Relaxed surfaces of SrCa2Pt (Cmcm)

Miller indices refer to the conventional cell with roughly a = 4.2 Å, b = 13.1 Å, c = 9.4 Å. A slab's termination, or an adsorbate's site, needn't be the most stable one. Unless it was free, the lattice is the bulk crystal's, which may come from another functional.

A (010) slab with CO added as an adsorbate (CCa16OPt8Sr8), relaxed in r2SCAN with the first 16 atoms held:
34
Lattice="8.4037 0 0 0 9.3543 0 0 0 26.6406" pbc="T T F"
Sr 0 7.016 6.368
Sr 4.202 7.016 6.368
Ca 2.101 0.665 7.49
Ca 6.303 0.665 7.49
Ca 2.101 4.012 7.49
Ca 6.303 4.012 7.49
Pt 2.101 7.016 8.521
Pt 6.303 7.016 8.521
Pt 0 2.339 8.815
Pt 4.202 2.339 8.815
Ca 0 5.321 9.919
Ca 4.202 5.321 9.919
Ca 0 8.711 9.919
Ca 4.202 8.711 9.919
Sr 2.101 2.339 11.096
Sr 6.303 2.339 11.096
Sr 2.164 7.115 12.959
Sr 6.24 7.115 12.959
Ca 0 3.958 14.151
Ca 4.202 0.766 14.284
Ca 4.202 4.19 14.292
Ca 0 0.541 14.605
Pt 0 6.881 15
Pt 4.202 7.131 15.337
Pt 2.132 2.492 15.617
Pt 6.272 2.492 15.617
Ca 1.934 5.575 16.637
Ca 6.47 5.575 16.637
C 0 7.691 16.871
Ca 2.279 8.806 16.897
Ca 6.125 8.806 16.897
O 0 9.112 17.053
Sr 0 2.148 17.751
Sr 4.202 2.69 17.807

A (010) slab with CO added as an adsorbate (CCa16OPt8Sr8), relaxed in r2SCAN with the first 16 atoms held:
34
Lattice="8.4037 0 0 0 9.3543 0 0 0 26.6406" pbc="T T F"
Sr 0 7.016 6.368
Sr 4.202 7.016 6.368
Ca 2.101 0.665 7.49
Ca 6.303 0.665 7.49
Ca 2.101 4.012 7.49
Ca 6.303 4.012 7.49
Pt 2.101 7.016 8.521
Pt 6.303 7.016 8.521
Pt 0 2.339 8.815
Pt 4.202 2.339 8.815
Ca 0 5.321 9.919
Ca 4.202 5.321 9.919
Ca 0 8.711 9.919
Ca 4.202 8.711 9.919
Sr 2.101 2.339 11.096
Sr 6.303 2.339 11.096
Sr 2.121 7.014 13.032
Sr 6.258 7.014 12.98
Ca 0.031 0.64 14.276
Ca 4.21 0.642 14.283
Ca 0.033 4.032 14.276
Ca 4.208 4.031 14.282
Pt 0.002 7.012 15.248
Pt 4.225 7.015 15.323
Pt 2.116 2.336 15.682
Pt 6.332 2.337 15.658
Ca 6.299 5.386 16.715
Ca 6.3 8.642 16.719
Ca 2.156 5.377 16.78
Ca 2.154 8.653 16.781
C 8.341 7.012 17.245
Sr 0.013 2.34 17.81
Sr 4.236 2.337 17.818
O 1.018 7.014 17.956
